Relaxed structures: WSTe on PtTeS

In the stack, the two sheets are strained by up to about 3% to share a cell.

The stack (Pt3S7Te7W4), relaxed in r2SCAN+rVV10:
21
Lattice="6.6033 0 0 -3.3016 5.7186 0 0 0 23.5254" pbc="T T F"
Te 1.096 1.908 7.031
Te -2.201 3.814 7.029
Te 1.105 5.715 7.03
Pt 0 0 8.45
Pt 3.301 1.905 8.438
Pt 0 3.813 8.447
S 2.207 0.011 9.62
S 5.494 1.907 9.628
S 2.203 3.8 9.626
Te 0.316 2.077 13.129
Te 3.609 2.076 13.125
Te -1.343 4.928 13.139
Te 1.959 4.942 13.133
W 0.311 0.172 15.055
W 3.61 0.172 15.054
W -1.34 3.025 15.053
W 1.962 3.031 15.052
S 0.313 2.077 16.542
S 3.612 2.077 16.541
S -1.34 4.934 16.542
S 1.961 4.937 16.542
